Relaxed point defects in Al5PSi18C20N4 (Pm)

Each is one defect in a periodic cell, named by the atoms that it adds and removes. Nearby atoms may have rearranged, and its site needn't be the most stable one. Unless it was free, the lattice is the bulk crystal's, which may come from another functional.

One Al vacancy (Al19C80N16P4Si72, charge -3), relaxed in r2SCAN:
191
Lattice="10.667 -6.17 -0.0006 10.667 6.17 -0.0006 -0.0088 0 15.1339" pbc="T T T"
Al 5.358 -0.001 0
C 10.662 -3.085 1.816
C 16 -3.077 1.784
C 10.662 3.084 1.816
C 16 3.076 1.784
C 2.667 -1.537 1.881
C 8 -1.539 1.885
C 13.333 -1.541 1.886
C 21.321 -0.001 1.932
C 2.667 1.535 1.881
C 8 1.538 1.885
C 13.334 1.54 1.886
C 18.666 1.54 1.881
C 7.999 4.628 1.882
C 5.333 -0.001 1.961
C 10.67 -0.001 1.968
C 16.003 -0.001 1.964
Si 9.779 -4.658 2.496
Si 7.113 -3.086 2.481
Si 12.465 -3.101 2.483
Si 4.444 -1.523 2.535
Si 9.775 -1.525 2.493
Si 15.116 -1.53 2.498
Si 7.08 -0.001 2.513
Si 12.436 -0.001 2.508
Si 17.766 -0.001 2.504
Si 4.444 1.521 2.535
Si 9.775 1.523 2.493
Si 15.116 1.528 2.497
Si 7.113 3.083 2.482
Si 12.465 3.099 2.483
Si 9.779 4.657 2.496
Si 1.76 -0.001 2.555
N 12.426 -3.08 4.25
N 4.535 -1.729 4.198
N 1.646 -0.001 4.238
N 4.534 1.726 4.198
N 12.427 3.078 4.25
N 9.77 -4.597 4.267
N 7.118 -3.092 4.25
N 9.777 -1.558 4.27
N 15.102 -1.539 4.27
N 7.128 -0.001 4.285
N 12.453 -0.001 4.286
N 17.796 -0.001 4.281
N 15.102 1.537 4.27
N 9.777 1.555 4.27
N 7.118 3.09 4.25
N 9.77 4.595 4.267
Al 11.607 -4.677 4.977
Al 8.879 -3.09 4.983
Al 14.229 -3.141 4.977
Al 11.561 -1.554 4.984
Al 16.882 -1.554 4.974
Al 6.157 -1.526 4.974
Al 8.884 -0.001 4.985
Al 14.234 -0.001 4.983
Al 19.584 -0.002 4.974
Al 6.156 1.523 4.974
Al 11.561 1.552 4.984
Al 16.883 1.551 4.974
Al 8.88 3.088 4.983
Al 14.229 3.138 4.977
Al 11.607 4.674 4.978
C 11.557 -4.624 6.948
C 8.888 -3.083 6.949
C 14.217 -3.084 6.95
C 6.225 -1.543 6.946
C 11.556 -1.544 6.947
C 16.889 -1.546 6.943
C 8.894 -0.001 6.948
C 14.223 -0.001 6.947
C 19.562 -0.001 6.942
C 6.225 1.541 6.946
C 11.556 1.542 6.947
C 16.889 1.544 6.943
C 8.888 3.081 6.949
C 11.556 4.622 6.949
C 14.217 3.082 6.95
C 3.558 -0.001 7.07
Si 8.001 -4.63 7.541
Si 5.326 -3.075 7.541
Si 10.671 -3.096 7.545
Si 13.339 -1.551 7.545
Si 2.688 -1.505 7.531
Si 7.989 -1.542 7.544
Si 0.015 -0.001 7.542
Si 5.292 -0.001 7.528
Si 10.67 -0.001 7.546
Si 16.001 -0.001 7.54
Si 2.688 1.503 7.532
Si 7.989 1.539 7.544
Si 13.339 1.549 7.545
Si 5.326 3.072 7.541
Si 10.672 3.093 7.544
Si 8 4.627 7.541
C 13.322 -4.614 9.477
C 5.332 -3.085 9.468
C 10.663 -3.083 9.467
C 8.004 -1.541 9.464
C 13.332 -1.537 9.464
C 0.003 -0.001 9.464
C 5.359 -0.002 9.473
C 10.669 -0.002 9.462
C 16.003 -0.002 9.458
C 8.004 1.538 9.464
C 13.332 1.535 9.464
C 18.667 1.538 9.461
C 5.331 3.082 9.468
C 10.663 3.081 9.467
C 8 4.629 9.461
C 13.321 4.61 9.477
Si 3.564 -0.002 10.029
Si 11.561 -4.627 10.068
Si 8.884 -3.084 10.058
Si 14.21 -3.089 10.061
Si 6.223 -1.535 10.068
Si 11.556 -1.543 10.066
Si 16.888 -1.545 10.064
Si 8.896 -0.001 10.07
Si 14.227 -0.001 10.066
Si 19.567 -0.001 10.068
Si 6.224 1.532 10.068
Si 11.556 1.54 10.066
Si 16.888 1.542 10.064
Si 8.884 3.082 10.058
Si 14.21 3.087 10.061
Si 11.561 4.624 10.068
C 11.553 -4.633 11.98
C 8.875 -3.086 11.96
C 14.209 -3.084 11.964
C 6.224 -1.544 11.98
C 11.555 -1.54 11.977
C 16.889 -1.54 11.975
C 3.572 -0.001 11.971
C 8.905 -0.001 11.985
C 14.238 -0.001 11.979
C 19.572 -0.001 11.983
C 6.225 1.541 11.979
C 11.556 1.538 11.977
C 16.889 1.537 11.975
C 8.875 3.084 11.96
C 14.209 3.081 11.964
C 11.553 4.63 11.979
Si 9.779 -4.611 12.586
Si 7.096 -3.086 12.576
Si 12.43 -3.088 12.577
Si 4.442 -1.557 12.584
Si 9.777 -1.561 12.587
Si 15.109 -1.56 12.584
Si 1.802 -0.001 12.596
Si 7.126 -0.001 12.599
Si 12.464 -0.001 12.598
Si 17.797 -0.001 12.594
Si 4.443 1.555 12.584
Si 9.778 1.559 12.587
Si 15.109 1.558 12.584
Si 7.096 3.083 12.576
Si 12.43 3.086 12.578
Si 9.78 4.609 12.586
C 9.765 -4.515 14.483
C 7.027 -3.089 14.506
C 12.359 -3.086 14.511
C 4.433 -1.656 14.482
C 9.765 -1.654 14.49
C 15.098 -1.649 14.48
C 1.885 -0.001 14.457
C 7.214 -0.001 14.462
C 12.55 -0.001 14.464
C 17.883 -0.001 14.459
C 15.099 1.647 14.48
C 4.433 1.654 14.482
C 9.765 1.651 14.49
C 7.027 3.086 14.506
C 12.359 3.084 14.512
C 9.765 4.513 14.483
Si 7.997 -4.629 15.117
P 10.631 -3.088 15.091
P 15.963 -3.081 15.088
Si 2.666 -1.538 15.129
Si 7.992 -1.544 15.118
Si 13.332 -1.546 15.119
Al 0.024 -0.001 15.118
Al 10.69 -0.001 15.124
Al 16.023 -0.001 15.124
Si 2.666 1.536 15.129
Si 7.992 1.542 15.118
Si 13.332 1.543 15.118
P 10.631 3.086 15.091
P 15.964 3.079 15.088
Si 7.998 4.627 15.117

One Si vacancy (Al20C80N16P4Si71, charge -4), relaxed in r2SCAN:
191
Lattice="10.667 -6.17 -0.0006 10.667 6.17 -0.0006 -0.0088 0 15.1339" pbc="T T T"
Si 8.025 -4.632 0.004
Si 13.329 -1.556 0.002
Si 2.678 -1.539 0.039
Al 16.031 -0.001 0
Si 2.677 1.538 0.039
Si 13.329 1.555 0.002
Si 8.024 4.631 0.005
Al 0.074 0 0.078
C 13.428 -4.469 1.807
C 5.352 -3.085 1.821
C 10.655 -3.081 1.813
C 5.351 3.085 1.822
C 10.656 3.082 1.812
C 13.428 4.469 1.807
C 7.982 -4.607 1.897
C 8 -1.535 1.888
C 13.316 -1.518 1.898
C 21.199 0.001 1.939
C 8.001 1.535 1.888
C 13.317 1.518 1.897
C 7.981 4.607 1.897
C 5.339 0 1.968
C 10.665 0 1.973
C 15.999 0 1.975
Si 12.478 -3.136 2.449
Si 12.478 3.135 2.449
Si 9.797 -4.699 2.48
Si 7.114 -3.086 2.469
Si 4.386 -1.515 2.468
Si 9.782 -1.534 2.479
Si 15.099 -1.534 2.478
Si 7.085 0 2.497
Si 12.434 0 2.502
Si 17.775 0 2.493
Si 4.386 1.515 2.469
Si 9.783 1.534 2.479
Si 15.099 1.533 2.478
Si 7.115 3.086 2.468
Si 9.797 4.7 2.479
N 12.421 -3.076 4.245
N 12.422 3.076 4.245
N 9.758 -4.592 4.279
N 7.091 -3.076 4.255
N 4.447 -1.561 4.267
N 9.77 -1.558 4.268
N 15.104 -1.564 4.27
N 7.127 0 4.285
N 12.449 0 4.293
N 17.791 0 4.285
N 4.447 1.56 4.267
N 9.77 1.558 4.267
N 15.104 1.564 4.27
N 7.091 3.076 4.254
N 9.758 4.592 4.278
N 1.779 0 4.508
Al 11.576 -4.682 4.939
Al 3.496 -0.001 4.947
Al 11.576 4.681 4.939
Al 8.881 -3.092 4.976
Al 14.193 -3.109 4.961
Al 11.557 -1.559 4.969
Al 6.199 -1.536 4.97
Al 16.887 -1.545 4.969
Al 8.897 0 4.973
Al 14.226 0 4.97
Al 19.59 -0.001 4.957
Al 6.2 1.536 4.969
Al 16.887 1.544 4.969
Al 11.557 1.558 4.969
Al 8.881 3.092 4.976
Al 14.193 3.108 4.961
C 8.882 -3.081 6.949
C 14.217 -3.084 6.94
C 6.224 -1.542 6.943
C 11.552 -1.543 6.942
C 16.888 -1.545 6.94
C 8.892 0 6.942
C 14.226 0 6.941
C 19.557 0 6.938
C 6.224 1.541 6.943
C 11.552 1.542 6.942
C 16.889 1.544 6.94
C 8.883 3.08 6.949
C 14.218 3.084 6.94
C 11.543 -4.608 6.958
C 3.578 -0.001 6.96
C 11.543 4.608 6.958
Si 8.003 -4.631 7.543
Si 5.328 -3.082 7.542
Si 2.659 -1.534 7.536
Si 7.998 -1.542 7.545
Si 13.33 -1.545 7.542
Si 0.009 0 7.536
Si 10.67 -0.001 7.542
Si 16.001 -0.001 7.542
Si 2.659 1.532 7.536
Si 7.998 1.541 7.545
Si 13.33 1.543 7.542
Si 5.328 3.081 7.542
Si 8.002 4.63 7.543
Si 10.666 -3.09 7.552
Si 5.33 -0.001 7.551
Si 10.666 3.088 7.552
C 7.999 -4.631 9.463
C 5.332 -3.086 9.464
C 10.662 -3.081 9.473
C 2.667 -1.541 9.463
C 8.001 -1.539 9.461
C 13.332 -1.539 9.461
C 0 -0.001 9.461
C 5.343 -0.001 9.466
C 10.668 -0.001 9.457
C 16.002 -0.001 9.459
C 2.667 1.538 9.462
C 8.001 1.537 9.461
C 13.332 1.538 9.462
C 5.332 3.084 9.464
C 10.662 3.079 9.472
C 7.999 4.63 9.463
Si 11.556 -4.631 10.073
Si 8.884 -3.084 10.069
Si 14.213 -3.088 10.066
Si 6.225 -1.539 10.073
Si 11.553 -1.54 10.073
Si 16.889 -1.542 10.073
Si 3.564 -0.001 10.075
Si 8.897 -0.001 10.075
Si 14.229 -0.001 10.076
Si 19.566 -0.001 10.077
Si 6.225 1.538 10.072
Si 11.553 1.539 10.073
Si 16.889 1.541 10.073
Si 8.884 3.083 10.068
Si 14.214 3.087 10.066
Si 11.556 4.63 10.072
C 11.558 -4.633 11.972
C 8.875 -3.086 11.963
C 14.208 -3.085 11.961
C 6.227 -1.542 11.971
C 11.556 -1.537 11.974
C 16.889 -1.539 11.98
C 3.576 -0.001 11.976
C 8.905 0 11.981
C 14.239 -0.001 11.986
C 19.572 -0.001 11.984
C 6.228 1.541 11.971
C 11.556 1.537 11.973
C 16.889 1.538 11.98
C 8.875 3.086 11.962
C 14.208 3.084 11.961
C 11.558 4.631 11.972
Si 9.786 -4.614 12.603
Si 7.098 -3.085 12.589
Si 12.424 -3.089 12.589
Si 4.448 -1.557 12.597
Si 9.778 -1.56 12.595
Si 15.109 -1.564 12.6
Si 1.802 -0.001 12.625
Si 7.128 0 12.604
Si 12.461 0 12.609
Si 17.801 -0.001 12.612
Si 4.448 1.556 12.597
Si 9.779 1.559 12.595
Si 15.108 1.562 12.6
Si 7.098 3.084 12.589
Si 12.425 3.088 12.59
Si 9.786 4.613 12.602
C 9.776 -4.518 14.481
C 7.031 -3.088 14.514
C 12.349 -3.083 14.497
C 9.765 -1.651 14.489
C 15.096 -1.656 14.496
C 4.443 -1.648 14.47
C 1.897 -0.001 14.457
C 7.215 0 14.463
C 12.552 -0.001 14.466
C 17.886 0 14.472
C 4.443 1.647 14.469
C 9.765 1.65 14.488
C 15.097 1.655 14.496
C 7.03 3.087 14.514
C 12.349 3.082 14.498
C 9.775 4.518 14.482
P 10.635 -3.093 15.095
P 15.961 -3.098 15.101
Si 7.997 -1.542 15.119
Al 5.343 0 15.13
Al 10.692 0 15.128
Si 7.997 1.543 15.119
P 10.634 3.093 15.095
P 15.962 3.096 15.101

One Si vacancy (Al20C80N16P4Si71, charge -3, atomic moments summing to 0.5 μB), loosely relaxed in r2SCAN:
191
Lattice="10.667 -6.17 -0.0006 10.667 6.17 -0.0006 -0.0088 0 15.1339" pbc="T T T"
Si 13.331 -1.553 0
Si 2.68 -1.545 0.032
Al 0.087 0 0.015
Si 2.68 1.544 0.033
Si 13.331 1.552 -0.001
C 13.409 -4.479 1.811
C 5.353 -3.089 1.82
C 10.664 -3.073 1.816
C 5.353 3.088 1.821
C 10.664 3.072 1.816
C 13.407 4.481 1.811
C 8.001 -4.624 1.888
C 8.002 -1.536 1.888
C 13.322 -1.516 1.897
C 21.161 -0.001 1.918
C 8.002 1.536 1.888
C 13.322 1.516 1.897
C 8 4.623 1.888
C 5.334 0 1.969
C 10.669 0 1.972
C 16.004 0 1.973
Si 9.795 -4.636 2.506
Si 7.122 -3.085 2.47
Si 12.486 -3.122 2.457
Si 4.383 -1.512 2.472
Si 9.781 -1.524 2.485
Si 15.103 -1.531 2.48
Si 7.082 0 2.498
Si 12.438 0 2.505
Si 17.772 -0.001 2.498
Si 4.383 1.513 2.471
Si 9.781 1.524 2.484
Si 15.103 1.531 2.48
Si 7.121 3.084 2.469
Si 12.485 3.121 2.457
Si 9.794 4.636 2.506
N 12.424 -3.072 4.248
N 12.424 3.072 4.248
N 9.766 -4.592 4.282
N 7.095 -3.08 4.252
N 4.44 -1.56 4.264
N 9.771 -1.557 4.27
N 15.107 -1.562 4.268
N 7.124 0 4.284
N 12.451 0 4.293
N 17.797 0 4.285
N 4.44 1.56 4.265
N 9.771 1.556 4.269
N 15.107 1.562 4.268
N 7.095 3.079 4.252
N 9.766 4.591 4.282
N 1.752 0 4.47
Al 3.478 0 4.939
Al 11.584 -4.672 4.96
Al 8.88 -3.084 4.986
Al 14.197 -3.103 4.965
Al 11.558 -1.554 4.975
Al 6.196 -1.536 4.969
Al 16.887 -1.545 4.973
Al 8.894 0 4.978
Al 14.227 -0.001 4.974
Al 19.587 0 4.972
Al 6.196 1.535 4.969
Al 16.886 1.544 4.973
Al 11.558 1.553 4.975
Al 8.88 3.084 4.986
Al 14.197 3.103 4.965
Al 11.584 4.672 4.959
C 14.217 -3.084 6.941
C 6.223 -1.543 6.941
C 11.551 -1.542 6.945
C 16.889 -1.544 6.941
C 3.571 0 6.95
C 8.891 0 6.943
C 14.226 0 6.942
C 19.559 0 6.942
C 6.223 1.543 6.94
C 11.552 1.541 6.945
C 16.889 1.543 6.941
C 14.217 3.084 6.94
C 11.544 -4.607 6.964
C 8.883 -3.081 6.952
C 8.883 3.081 6.951
C 11.544 4.607 6.963
Si 8.002 -4.63 7.547
Si 5.328 -3.083 7.543
Si 2.66 -1.535 7.539
Si 7.996 -1.541 7.547
Si 13.33 -1.544 7.544
Si 0.01 -0.001 7.542
Si 5.327 -0.001 7.545
Si 10.668 -0.001 7.546
Si 16.001 -0.001 7.544
Si 2.661 1.533 7.54
Si 7.996 1.54 7.547
Si 13.33 1.543 7.543
Si 5.328 3.082 7.543
Si 8.002 4.629 7.547
Si 10.666 -3.086 7.556
Si 10.666 3.085 7.556
C 5.331 -3.086 9.464
C 10.662 -3.08 9.474
C 2.667 -1.54 9.463
C 8 -1.539 9.462
C 13.332 -1.539 9.462
C 0.001 -0.001 9.464
C 5.341 -0.001 9.46
C 10.667 -0.001 9.458
C 16.002 -0.001 9.459
C 2.667 1.538 9.463
C 8 1.537 9.462
C 13.332 1.538 9.461
C 18.666 1.538 9.464
C 5.331 3.084 9.464
C 10.662 3.079 9.474
C 8 4.63 9.465
Si 11.556 -4.63 10.072
Si 8.883 -3.084 10.069
Si 14.214 -3.088 10.065
Si 6.223 -1.539 10.07
Si 11.553 -1.539 10.073
Si 16.889 -1.542 10.072
Si 3.565 -0.001 10.073
Si 8.896 -0.001 10.074
Si 14.228 -0.001 10.075
Si 19.566 -0.001 10.077
Si 6.224 1.538 10.07
Si 11.553 1.538 10.073
Si 16.889 1.541 10.072
Si 8.883 3.083 10.068
Si 14.214 3.086 10.065
Si 11.556 4.629 10.071
C 11.558 -4.633 11.973
C 8.875 -3.087 11.965
C 14.207 -3.085 11.961
C 6.227 -1.541 11.971
C 11.556 -1.537 11.974
C 16.888 -1.54 11.979
C 3.578 -0.001 11.976
C 8.905 0 11.983
C 14.239 -0.001 11.986
C 19.573 -0.001 11.986
C 6.227 1.54 11.97
C 11.556 1.536 11.974
C 16.888 1.538 11.979
C 8.876 3.085 11.965
C 14.207 3.084 11.961
C 11.558 4.632 11.973
Si 9.786 -4.613 12.597
Si 7.097 -3.084 12.584
Si 12.425 -3.087 12.586
Si 4.448 -1.558 12.593
Si 9.779 -1.559 12.593
Si 15.108 -1.563 12.598
Si 1.806 0 12.614
Si 7.128 0 12.601
Si 12.462 0 12.607
Si 17.798 -0.001 12.606
Si 4.448 1.557 12.594
Si 9.78 1.558 12.593
Si 15.108 1.562 12.597
Si 7.097 3.083 12.584
Si 12.425 3.086 12.586
Si 9.786 4.612 12.597
C 9.774 -4.519 14.487
C 7.029 -3.085 14.513
C 12.351 -3.083 14.498
C 9.764 -1.651 14.49
C 15.097 -1.657 14.495
C 4.442 -1.649 14.47
C 1.907 0 14.455
C 7.213 0 14.463
C 12.552 0 14.466
C 17.883 -0.001 14.468
C 4.443 1.648 14.47
C 9.765 1.65 14.49
C 15.097 1.655 14.495
C 7.029 3.084 14.513
C 12.351 3.082 14.498
C 9.774 4.518 14.488
Si 8.008 -4.629 15.122
P 10.638 -3.088 15.091
P 15.961 -3.096 15.098
Si 7.996 -1.541 15.118
Al 5.342 0 15.129
Al 10.693 0 15.127
Al 16.019 0 15.129
Si 7.996 1.54 15.118
P 10.638 3.087 15.091
P 15.961 3.095 15.098
Si 8.008 4.628 15.123

One P vacancy (Al20C80N16P3Si72, charge -5), relaxed in r2SCAN:
191
Lattice="10.667 -6.17 -0.0006 10.667 6.17 -0.0006 -0.0088 0 15.1339" pbc="T T T"
C 10.659 -3.085 1.816
C 10.669 3.085 1.816
C 15.992 3.085 1.817
C 2.669 -1.536 1.884
C 7.998 -1.539 1.888
C 13.334 -1.536 1.884
C 2.667 1.536 1.885
C 8.007 1.546 1.889
C 13.336 1.536 1.884
C 18.664 1.539 1.888
C 8.006 4.624 1.889
C 0.002 0.002 1.978
C 5.338 0.008 1.978
C 10.668 -0.002 1.978
C 16.004 -0.007 1.978
C 5.334 3.085 2.088
Si 12.478 -3.085 2.444
Si 9.775 -4.647 2.476
Si 7.118 -3.085 2.459
Si 15.143 -1.587 2.469
Si 4.453 -1.503 2.469
Si 9.775 -1.524 2.477
Si 1.776 0.018 2.485
Si 7.094 0.023 2.481
Si 12.443 -0.018 2.485
Si 17.761 -0.023 2.481
Si 9.763 1.524 2.474
Si 15.119 1.503 2.469
Si 4.477 1.587 2.47
Si 7.056 3.085 2.461
Si 12.46 3.085 2.453
Si 9.763 4.646 2.474
N 7.093 -3.086 4.248
N 12.427 -3.086 4.245
N 12.433 3.085 4.242
N 9.774 -4.609 4.268
N 4.44 -1.567 4.266
N 9.774 -1.563 4.269
N 15.083 -1.519 4.317
N 1.788 -0.009 4.284
N 7.129 0.001 4.284
N 12.454 0.008 4.284
N 17.796 -0.002 4.283
N 4.417 1.518 4.318
N 9.787 1.561 4.27
N 15.106 1.566 4.266
N 7.15 3.084 4.305
N 9.787 4.608 4.271
Al 11.563 -4.628 4.968
Al 8.876 -3.086 4.979
Al 14.229 -3.085 4.966
Al 16.879 -1.56 4.963
Al 6.218 -1.532 4.969
Al 11.564 -1.544 4.968
Al 3.562 -0.006 4.986
Al 8.896 0.007 4.973
Al 14.228 0.005 4.986
Al 19.563 -0.009 4.973
Al 11.557 1.541 4.97
Al 16.886 1.53 4.969
Al 6.212 1.559 4.964
Al 8.889 3.085 4.993
Al 14.215 3.085 4.971
Al 11.557 4.628 4.97
C 11.555 -4.628 6.936
C 8.885 -3.086 6.945
C 14.217 -3.086 6.944
C 6.224 -1.545 6.938
C 11.555 -1.544 6.935
C 16.891 -1.543 6.942
C 3.557 -0.009 6.949
C 8.895 0 6.939
C 14.223 0.008 6.949
C 19.562 -0.001 6.939
C 6.224 1.542 6.943
C 11.558 1.544 6.934
C 16.891 1.543 6.937
C 14.221 3.084 6.934
C 11.558 4.624 6.934
C 8.895 3.084 6.956
Si 10.671 0.001 7.549
Si 5.332 -3.086 7.55
Si 10.668 -3.086 7.551
Si 2.667 -1.546 7.551
Si 7.999 -1.539 7.553
Si 13.336 -1.542 7.552
Si 0.004 -0.003 7.55
Si 5.335 0.002 7.554
Si 16.002 -0.005 7.554
Si 2.669 1.539 7.552
Si 7.998 1.542 7.556
Si 13.334 1.544 7.55
Si 18.667 1.537 7.552
Si 5.332 3.084 7.557
Si 10.67 3.084 7.553
Si 7.998 4.626 7.557
C 13.331 1.546 9.448
C 13.331 4.621 9.447
C 5.334 -3.086 9.464
C 10.665 -3.086 9.464
C 8.001 -1.539 9.465
C 13.331 -1.54 9.453
C 0.003 -0.002 9.459
C 5.336 -0.001 9.457
C 10.67 0 9.458
C 16.003 -0.002 9.457
C 2.664 1.537 9.454
C 7.999 1.537 9.461
C 18.668 1.536 9.464
C 5.331 3.083 9.465
C 10.671 3.083 9.452
C 7.999 4.63 9.462
Si 11.562 -4.632 10.084
Si 8.883 -3.086 10.076
Si 14.217 -3.086 10.09
Si 6.219 -1.536 10.085
Si 11.562 -1.54 10.084
Si 16.886 -1.547 10.107
Si 3.558 -0.007 10.08
Si 8.896 0.006 10.09
Si 14.224 0.005 10.079
Si 19.563 -0.008 10.089
Si 6.22 1.544 10.107
Si 11.56 1.545 10.077
Si 16.886 1.533 10.085
Si 8.889 3.084 10.077
Si 14.215 3.084 10.074
Si 11.56 4.623 10.077
C 14.205 -3.087 11.947
C 3.559 -0.011 11.942
C 14.227 0.009 11.942
C 8.884 3.084 11.936
C 11.555 -4.63 11.98
C 8.874 -3.086 11.968
C 6.225 -1.536 11.982
C 11.555 -1.541 11.98
C 16.884 -1.545 11.981
C 8.905 0.001 11.99
C 19.572 -0.004 11.989
C 6.218 1.542 11.98
C 11.559 1.541 11.969
C 16.891 1.534 11.982
C 14.217 3.085 11.966
C 11.559 4.627 11.969
Si 9.781 -4.618 12.599
Si 7.087 -3.086 12.588
Si 12.453 -3.086 12.601
Si 9.78 -1.554 12.599
Si 4.439 -1.537 12.602
Si 1.805 -0.004 12.613
Si 7.116 0.025 12.621
Si 12.472 0.003 12.612
Si 17.783 -0.027 12.62
Si 15.105 1.536 12.601
Si 9.779 1.573 12.601
Si 12.436 3.084 12.58
Si 9.779 4.595 12.602
Si 15.098 -1.566 12.672
Si 4.432 1.563 12.673
Si 7.087 3.084 12.676
C 15.004 -1.536 14.423
C 4.338 1.537 14.424
C 9.753 -4.516 14.496
C 7.019 -3.086 14.518
C 12.34 -3.085 14.522
C 9.753 -1.656 14.496
C 4.447 -1.646 14.501
C 1.83 -0.013 14.471
C 7.225 0.01 14.473
C 12.497 0.013 14.471
C 17.891 -0.012 14.473
C 9.804 1.637 14.498
C 15.114 1.645 14.501
C 7.211 3.084 14.458
C 12.379 3.084 14.511
C 9.803 4.533 14.499
P 10.638 -3.086 15.077
Si 2.668 -1.523 15.096
Si 7.98 -1.527 15.107
Si 13.389 -1.533 15.072
Al 15.999 -0.108 15.103
Al 0.015 -0.005 15.121
Al 10.681 0.004 15.12
Al 5.332 0.109 15.103
Si 2.722 1.533 15.073
Si 13.335 1.522 15.096
Si 18.647 1.525 15.106
Si 7.977 1.615 15.083
P 10.639 3.085 15.069
P 15.947 3.085 15.076
Si 7.976 4.554 15.083

One P vacancy (Al20C80N16P3Si72, charge -4, atomic moments summing to 0.5 μB), relaxed in r2SCAN:
191
Lattice="10.667 -6.17 -0.0006 10.667 6.17 -0.0006 -0.0088 0 15.1339" pbc="T T T"
C 10.653 -3.085 1.817
C 10.671 3.085 1.817
C 15.991 3.085 1.816
C 2.67 -1.536 1.886
C 7.995 -1.537 1.887
C 13.332 -1.541 1.889
C 2.665 1.54 1.888
C 8.007 1.547 1.887
C 13.337 1.536 1.886
C 18.662 1.537 1.886
C 8.007 4.624 1.888
C 0.003 0.001 1.977
C 5.334 0.015 1.978
C 10.67 -0.002 1.977
C 16.001 -0.014 1.979
C 15.995 -3.084 2.078
Si 9.773 -4.649 2.48
Si 7.118 -3.085 2.461
Si 12.468 -3.086 2.456
Si 15.14 -1.589 2.49
Si 4.452 -1.503 2.474
Si 9.773 -1.521 2.48
Si 1.774 0.015 2.492
Si 7.095 0.024 2.484
Si 12.441 -0.016 2.492
Si 17.762 -0.024 2.484
Si 9.764 1.525 2.477
Si 15.119 1.503 2.474
Si 4.472 1.589 2.488
Si 7.056 3.085 2.461
Si 12.46 3.085 2.46
Si 9.764 4.644 2.478
N 7.094 -3.085 4.248
N 12.424 -3.085 4.249
N 12.434 3.085 4.247
N 9.772 -4.609 4.269
N 4.441 -1.566 4.267
N 9.772 -1.562 4.269
N 15.082 -1.521 4.324
N 1.788 -0.007 4.286
N 7.128 0.001 4.283
N 12.455 0.006 4.286
N 17.795 -0.002 4.283
N 4.416 1.521 4.324
N 9.787 1.561 4.272
N 15.108 1.565 4.267
N 7.146 3.084 4.301
N 9.787 4.608 4.272
Al 11.559 -4.629 4.972
Al 8.876 -3.086 4.981
Al 14.225 -3.086 4.976
Al 16.881 -1.559 4.969
Al 6.22 -1.533 4.972
Al 11.559 -1.543 4.972
Al 3.562 -0.007 4.991
Al 8.895 0.008 4.974
Al 14.229 0.006 4.991
Al 19.562 -0.009 4.974
Al 11.557 1.541 4.974
Al 16.887 1.532 4.972
Al 6.214 1.558 4.969
Al 8.887 3.084 4.992
Al 14.217 3.085 4.975
Al 11.557 4.628 4.974
C 11.555 -4.628 6.937
C 8.886 -3.086 6.946
C 14.216 -3.086 6.949
C 6.225 -1.544 6.94
C 11.555 -1.543 6.938
C 16.892 -1.543 6.944
C 8.896 0 6.94
C 19.563 -0.002 6.94
C 6.225 1.542 6.944
C 11.56 1.544 6.938
C 16.892 1.543 6.939
C 14.222 3.084 6.939
C 11.56 4.624 6.937
C 3.557 -0.01 6.952
C 14.225 0.008 6.952
C 8.897 3.084 6.956
Si 10.668 -3.086 7.55
Si 13.335 -1.54 7.55
Si 0.004 -0.003 7.55
Si 10.671 0.001 7.549
Si 5.334 -3.086 7.55
Si 2.668 -1.545 7.553
Si 8.001 -1.539 7.551
Si 5.337 0.002 7.553
Si 16.004 -0.004 7.553
Si 2.668 1.538 7.55
Si 7.999 1.542 7.555
Si 13.335 1.543 7.553
Si 18.668 1.536 7.551
Si 5.333 3.084 7.555
Si 10.671 3.084 7.553
Si 8 4.625 7.555
C 5.336 -3.086 9.465
C 10.666 -3.086 9.464
C 2.667 -1.547 9.454
C 8.002 -1.539 9.464
C 13.33 -1.537 9.453
C 0.004 -0.004 9.459
C 5.339 0 9.458
C 10.67 0.001 9.459
C 16.006 -0.003 9.458
C 2.663 1.534 9.453
C 8.001 1.538 9.461
C 13.335 1.544 9.455
C 18.67 1.536 9.463
C 5.331 3.084 9.463
C 10.675 3.083 9.454
C 8.001 4.629 9.461
Si 11.56 -4.633 10.079
Si 8.884 -3.086 10.072
Si 14.213 -3.087 10.068
Si 6.222 -1.536 10.082
Si 11.56 -1.539 10.079
Si 16.89 -1.548 10.097
Si 3.562 -0.006 10.077
Si 8.896 0.006 10.085
Si 14.229 0.003 10.077
Si 19.564 -0.009 10.085
Si 6.223 1.546 10.098
Si 11.561 1.544 10.076
Si 16.889 1.534 10.081
Si 8.892 3.084 10.073
Si 14.219 3.084 10.073
Si 11.561 4.624 10.076
C 14.192 -3.087 11.927
C 8.889 3.084 11.934
C 11.553 -4.634 11.978
C 8.875 -3.086 11.966
C 6.227 -1.536 11.98
C 11.553 -1.539 11.978
C 16.886 -1.548 11.976
C 3.565 -0.009 11.953
C 8.905 0.004 11.987
C 14.233 0.007 11.954
C 19.572 -0.007 11.987
C 6.218 1.546 11.977
C 11.562 1.541 11.971
C 16.894 1.534 11.98
C 14.219 3.084 11.967
C 11.562 4.627 11.971
Si 9.776 -4.62 12.596
Si 7.091 -3.085 12.585
Si 12.438 -3.087 12.589
Si 9.776 -1.552 12.596
Si 15.098 -1.581 12.621
Si 4.444 -1.542 12.597
Si 1.805 -0.004 12.609
Si 7.119 0.025 12.616
Si 12.471 0.001 12.608
Si 17.787 -0.026 12.615
Si 15.112 1.542 12.597
Si 4.43 1.577 12.628
Si 9.782 1.573 12.599
Si 12.438 3.084 12.581
Si 9.782 4.595 12.6
Si 7.099 3.084 12.67
C 14.976 -1.577 14.401
C 4.312 1.584 14.404
C 9.751 -4.52 14.494
C 7.022 -3.085 14.517
C 12.32 -3.087 14.518
C 9.75 -1.651 14.494
C 4.448 -1.636 14.499
C 1.851 -0.008 14.471
C 7.221 0.018 14.471
C 12.522 0.005 14.47
C 17.889 -0.018 14.47
C 9.811 1.634 14.496
C 15.115 1.635 14.498
C 7.207 3.087 14.457
C 12.383 3.084 14.512
C 9.811 4.534 14.497
P 10.619 -3.086 15.081
Si 13.349 -1.56 15.092
Si 2.67 -1.526 15.104
Si 7.978 -1.522 15.108
Al 16.012 -0.124 15.114
Al 0.022 -0.004 15.123
Al 10.689 0.002 15.123
Al 5.341 0.128 15.112
Si 13.337 1.526 15.104
Si 18.646 1.523 15.107
Si 2.686 1.554 15.089
Si 7.984 1.617 15.085
P 10.643 3.085 15.073
P 15.955 3.085 15.078
Si 7.985 4.553 15.085
